Relaxed structures from a DFT study of these cases:
- MoCl5 adsorbed on a full inhibitor layer of trimethoxy(propyl)silane (bound by Si(nPr)(OMe)3 → SiC5H13O2* + CH3O*; 1.3 per nm²) on bare C54-TiSi2(001)
- the reaction MoCl5 → MoCl4* + Cl* at a full inhibitor layer of trimethoxy(propyl)silane (bound by Si(nPr)(OMe)3 → SiC5H13O2* + CH3O*; 1.3 per nm²) on bare C54-TiSi2(001)
- MoCl5 adsorbed on a full inhibitor layer of trimethoxy(propyl)silane (bound by Si(nPr)(OMe)3 → SiC5H13O2* + CH3O*; 1.3 per nm²), less one molecule per cell, on bare C54-TiSi2(001)
- the reaction MoCl5 → MoCl4* + Cl* at a full inhibitor layer of trimethoxy(propyl)silane (bound by Si(nPr)(OMe)3 → SiC5H13O2* + CH3O*; 1.3 per nm²), less one molecule per cell, on bare C54-TiSi2(001)

They can include metastable forms and reference structures, such as a clean host or a free molecule. Learned potentials proposed many of the starting structures, and made any amorphous part.

A slab (C6Cl5H16MoO3Si65Ti32, net moment 0.8 μB), relaxed in r2SCAN+rVV10 with the first 48 atoms held:
128
Lattice="12.5473 0 0 -1.763 12.492 0 0 0 25" pbc="T T F"
Si 4.962 0.254 6
Ti 2.242 0.781 6
Si 12.07 1.307 6
Si 9.447 1.816 6
Ti 6.727 2.342 6
Si 4.008 2.869 6
Si 1.384 3.377 6
Ti 11.212 3.904 6
Si 8.493 4.43 6
Si 5.869 4.939 6
Ti 3.15 5.465 6
Si 0.43 5.992 6
Si 10.354 6.5 6
Ti 7.634 7.027 6
Si 4.915 7.553 6
Si 2.292 8.062 6
Ti -0.428 8.588 6
Si 9.4 9.115 6
Si 6.776 9.623 6
Ti 4.057 10.15 6
Si 1.338 10.676 6
Si -1.286 11.184 6
Ti 8.542 11.711 6
Si 5.822 12.238 6
Ti 0 0 8.127
Si 9.828 0.527 8.127
Si 7.204 1.035 8.127
Ti 4.485 1.562 8.127
Si 1.765 2.088 8.127
Si 11.689 2.596 8.127
Ti 8.97 3.123 8.127
Si 6.25 3.65 8.127
Si 3.627 4.158 8.127
Ti 0.907 4.684 8.127
Si 10.735 5.211 8.127
Si 8.112 5.719 8.127
Ti 5.392 6.246 8.127
Si 2.673 6.773 8.127
Si 0.049 7.281 8.127
Ti 9.877 7.808 8.127
Si 7.158 8.334 8.127
Si 4.534 8.842 8.127
Ti 1.815 9.369 8.127
Si -0.905 9.896 8.127
Si 9.019 10.404 8.127
Ti 6.299 10.931 8.127
Si 3.58 11.457 8.127
Si 0.956 11.965 8.127
Si 9.862 4.193 10.207
Ti 8.113 9.374 10.226
Si 3.578 0.509 10.269
Si 0.917 1.084 10.325
Si 8.058 2.066 10.268
Si 5.397 2.59 10.273
Ti 2.699 3.128 10.307
Si -0.033 3.648 10.31
Ti 7.197 4.679 10.277
Si 4.489 5.183 10.272
Si 1.824 5.752 10.28
Ti 11.649 6.26 10.257
Si 8.937 6.822 10.283
Si 6.329 7.318 10.265
Ti 3.608 7.812 10.296
Si 0.916 8.311 10.257
Si 10.825 8.823 10.269
Si 5.373 9.871 10.298
Si 2.715 10.437 10.268
Ti -0.003 10.951 10.317
Si 9.853 11.427 10.26
Si 7.243 11.922 10.312
Ti 4.535 12.471 10.292
Ti 10.74 1.534 10.361
Si 3.214 1.696 12.325
Si 10.279 3.097 12.257
Si 7.693 3.258 12.333
Si 6.71 6.095 12.307
Si 4.15 6.413 12.349
Si 3.1 9.255 12.306
Si 0.511 9.464 12.319
Si 5.798 1.398 12.355
Si 2.207 4.522 12.373
Si -0.389 4.939 12.36
Ti 9.38 5.477 12.364
Si 11.073 7.566 12.363
Si 8.508 8.133 12.425
Ti 10.373 10.128 12.405
Si 7.679 10.577 12.418
Si 5.068 11.074 12.396
Si -0.533 12.397 12.406
Si 11.225 0.088 12.498
Ti 8.49 0.764 12.496
Ti 4.957 3.924 12.465
Ti 1.389 7.014 12.482
Ti 5.811 8.539 12.539
Ti 0.449 2.451 12.614
Ti 2.259 11.708 12.622
O 2.245 11.579 14.408
Mo 3.23 5.485 14.481
H 9.78 10.377 14.492
Si 10.724 0.783 14.63
O 9.029 0.996 14.559
O 11.507 2.267 14.695
Cl 1.836 3.345 14.741
Cl 4.763 7.657 14.731
Cl 5.164 4.005 14.816
Cl 1.319 6.983 14.841
H -1.075 9.848 14.916
H 10.378 3.908 15.273
C 10.528 10.245 15.301
H 7.197 0.934 15.502
H 8.014 2.515 15.546
H -1.106 12.191 15.518
C 8.156 1.436 15.622
C 11.199 3.293 15.655
H 3.15 10.307 15.739
C 2.307 11.005 15.679
H -0.463 3.909 15.799
H 10.081 9.477 15.936
H 1.388 10.446 15.891
C 10.708 11.567 16.041
C 9.372 12.323 16.19
H 8.568 11.621 16.438
H 2.427 11.787 16.434
H 8.593 1.175 16.587
H 10.907 2.847 16.609
Cl 3.247 5.505 16.889
H 11.194 0.543 17.021
H -1.415 11.363 17.027

A slab (C6Cl5H16MoO3Si65Ti32, net moment 0.8 μB), relaxed in r2SCAN+rVV10 with the first 48 atoms held:
128
Lattice="12.5473 0 0 -1.763 12.492 0 0 0 25" pbc="T T F"
Si 4.962 0.254 6
Ti 2.242 0.781 6
Si 12.07 1.307 6
Si 9.447 1.816 6
Ti 6.727 2.342 6
Si 4.008 2.869 6
Si 1.384 3.377 6
Ti 11.212 3.904 6
Si 8.493 4.43 6
Si 5.869 4.939 6
Ti 3.15 5.465 6
Si 0.43 5.992 6
Si 10.354 6.5 6
Ti 7.634 7.027 6
Si 4.915 7.553 6
Si 2.292 8.062 6
Ti -0.428 8.588 6
Si 9.4 9.115 6
Si 6.776 9.623 6
Ti 4.057 10.15 6
Si 1.338 10.676 6
Si -1.286 11.184 6
Ti 8.542 11.711 6
Si 5.822 12.238 6
Ti 0 0 8.127
Si 9.828 0.527 8.127
Si 7.204 1.035 8.127
Ti 4.485 1.562 8.127
Si 1.765 2.088 8.127
Si 11.689 2.596 8.127
Ti 8.97 3.123 8.127
Si 6.25 3.65 8.127
Si 3.627 4.158 8.127
Ti 0.907 4.684 8.127
Si 10.735 5.211 8.127
Si 8.112 5.719 8.127
Ti 5.392 6.246 8.127
Si 2.673 6.773 8.127
Si 0.049 7.281 8.127
Ti 9.877 7.808 8.127
Si 7.158 8.334 8.127
Si 4.534 8.842 8.127
Ti 1.815 9.369 8.127
Si -0.905 9.896 8.127
Si 9.019 10.404 8.127
Ti 6.299 10.931 8.127
Si 3.58 11.457 8.127
Si 0.956 11.965 8.127
Ti 2.695 3.125 10.238
Si 9.872 4.223 10.231
Ti -0.87 6.241 10.229
Ti 6.271 0.003 10.261
Si 3.559 0.536 10.299
Si 0.933 1.068 10.29
Si 8.059 2.077 10.256
Si 5.391 2.6 10.287
Si -0.029 3.69 10.321
Ti 7.175 4.691 10.308
Si 4.488 5.187 10.281
Si 1.843 5.709 10.291
Si 8.962 6.755 10.261
Si 6.289 7.298 10.28
Ti 3.609 7.801 10.315
Si 0.925 8.284 10.277
Si 10.836 8.768 10.287
Ti 8.106 9.373 10.269
Si 5.37 9.905 10.293
Si 2.705 10.451 10.27
Ti 0.009 10.927 10.32
Si 9.887 11.415 10.257
Si 7.208 11.986 10.272
Ti 10.768 1.554 10.369
Si 10.237 3.107 12.261
Si 7.666 3.237 12.302
Si 2.209 4.436 12.35
Si 8.599 7.965 12.302
Si 3.126 9.28 12.311
Si 0.541 9.441 12.35
Si 7.609 10.8 12.328
Si 5.769 1.36 12.367
Si 3.135 1.794 12.378
Si -0.438 5.053 12.447
Si 6.708 6.119 12.367
Si 4.08 6.365 12.381
Si 11.224 7.435 12.438
Ti 10.378 10.078 12.375
Si 5.053 11.169 12.385
Si -0.536 12.37 12.365
Si 11.256 0.038 12.482
Ti 8.53 0.823 12.503
Ti 0.4 2.396 12.522
Ti 4.937 3.914 12.498
Ti 9.348 5.479 12.517
Ti 1.45 7.004 12.539
Ti 5.846 8.576 12.478
Ti 2.25 11.726 12.627
H 9.604 10.406 14.403
O 2.198 11.578 14.413
Mo 5.418 6.258 14.514
Si 10.966 0.818 14.605
O 9.31 1.211 14.567
O 12.018 2.168 14.574
Cl 2.867 6.913 14.749
Cl 8.006 5.593 14.751
Cl 5.958 8.633 14.827
H 11.164 9.565 14.83
Cl 4.936 3.88 14.85
C 10.303 10.124 15.217
H 11.402 3.996 15.352
H 8.577 2.929 15.49
H -0.996 11.87 15.451
H 7.522 1.499 15.558
C 8.552 1.847 15.625
C -0.45 3.189 15.596
H 0.567 3.577 15.613
H 2.163 9.902 15.597
C 2.395 10.972 15.655
H 9.719 9.436 15.832
H 3.439 11.08 15.966
C 10.728 11.375 15.98
C 9.557 12.36 16.181
H 1.752 11.441 16.406
H 8.659 11.811 16.489
H 8.971 1.569 16.594
H 11.85 2.763 16.569
Cl 5.442 6.271 16.92
H 11.548 0.564 16.995
H -1.42 11.073 16.952

A slab (C6Cl5H16MoO3Si65Ti32, net moment 0.9 μB), relaxed in r2SCAN+rVV10 with the first 48 atoms held:
128
Lattice="12.5473 0 0 -1.763 12.492 0 0 0 25" pbc="T T F"
Si 4.962 0.254 6
Ti 2.242 0.781 6
Si 12.07 1.307 6
Si 9.447 1.816 6
Ti 6.727 2.342 6
Si 4.008 2.869 6
Si 1.384 3.377 6
Ti 11.212 3.904 6
Si 8.493 4.43 6
Si 5.869 4.939 6
Ti 3.15 5.465 6
Si 0.43 5.992 6
Si 10.354 6.5 6
Ti 7.634 7.027 6
Si 4.915 7.553 6
Si 2.292 8.062 6
Ti -0.428 8.588 6
Si 9.4 9.115 6
Si 6.776 9.623 6
Ti 4.057 10.15 6
Si 1.338 10.676 6
Si -1.286 11.184 6
Ti 8.542 11.711 6
Si 5.822 12.238 6
Ti 0 0 8.127
Si 9.828 0.527 8.127
Si 7.204 1.035 8.127
Ti 4.485 1.562 8.127
Si 1.765 2.088 8.127
Si 11.689 2.596 8.127
Ti 8.97 3.123 8.127
Si 6.25 3.65 8.127
Si 3.627 4.158 8.127
Ti 0.907 4.684 8.127
Si 10.735 5.211 8.127
Si 8.112 5.719 8.127
Ti 5.392 6.246 8.127
Si 2.673 6.773 8.127
Si 0.049 7.281 8.127
Ti 9.877 7.808 8.127
Si 7.158 8.334 8.127
Si 4.534 8.842 8.127
Ti 1.815 9.369 8.127
Si -0.905 9.896 8.127
Si 9.019 10.404 8.127
Ti 6.299 10.931 8.127
Si 3.58 11.457 8.127
Si 0.956 11.965 8.127
Si 8.052 2.069 10.249
Si 9.872 4.199 10.228
Si 8.973 6.764 10.239
Si 10.815 8.828 10.233
Si 3.56 0.531 10.313
Si 0.951 1.049 10.29
Si 5.392 2.591 10.306
Ti 2.708 3.124 10.259
Si 0.008 3.619 10.264
Ti 7.182 4.686 10.289
Si 1.853 5.707 10.301
Ti -0.868 6.247 10.289
Si 6.277 7.337 10.262
Ti 3.614 7.793 10.312
Si 0.938 8.295 10.278
Ti 8.097 9.387 10.267
Si 5.359 9.912 10.305
Si 2.724 10.414 10.304
Ti 0.014 10.938 10.281
Si 9.876 11.43 10.252
Si 7.203 11.993 10.272
Ti 4.504 12.486 10.259
Ti 10.764 1.548 10.356
Si 4.472 5.218 10.354
Si 10.179 3.066 12.261
Si 7.639 3.233 12.29
Si -0.412 4.807 12.312
Si 6.683 6.113 12.275
Si 11.085 7.638 12.313
Si 8.556 7.95 12.278
Si 0.489 9.497 12.317
Si 7.612 10.82 12.326
Si 5.778 1.321 12.381
Si 3.145 1.797 12.405
Si 2.202 4.443 12.4
Si 3.092 9.179 12.38
Ti 10.353 10.105 12.369
Si 5.037 11.172 12.403
Si -0.524 12.317 12.359
Si 11.26 0.065 12.468
Ti 8.51 0.825 12.504
Ti 0.426 2.367 12.51
Ti 4.959 3.895 12.547
Ti 9.355 5.474 12.454
Si 4.032 6.422 12.531
Ti 5.872 8.59 12.504
Ti 1.306 7.003 12.57
Ti 2.251 11.693 12.641
H 9.63 10.413 14.405
O 2.176 11.518 14.427
Mo 5.616 6.222 14.51
Si 10.981 0.824 14.6
O 9.322 1.205 14.577
O 12.03 2.174 14.559
Cl 8.12 5.595 14.761
Cl 0.62 6.912 14.77
H 11.19 9.567 14.837
Cl 5.188 3.849 14.918
Cl 6.259 8.573 14.862
C 10.333 10.132 15.218
H 11.347 3.988 15.316
H 8.452 2.88 15.448
H -0.968 11.879 15.442
C -0.45 3.228 15.547
H 0.54 3.678 15.503
H 1.906 9.776 15.485
C 8.556 1.812 15.643
C 2.32 10.785 15.608
H 7.571 1.347 15.66
H 9.746 9.451 15.838
Cl 3.781 6.705 15.853
H 3.379 10.689 15.868
C 10.758 11.387 15.975
C 9.587 12.372 16.177
H 1.798 11.291 16.427
H 11.922 2.815 16.542
H 8.692 11.825 16.496
H 9.058 1.646 16.599
H -1.386 11.087 16.947
H 11.585 0.584 16.982
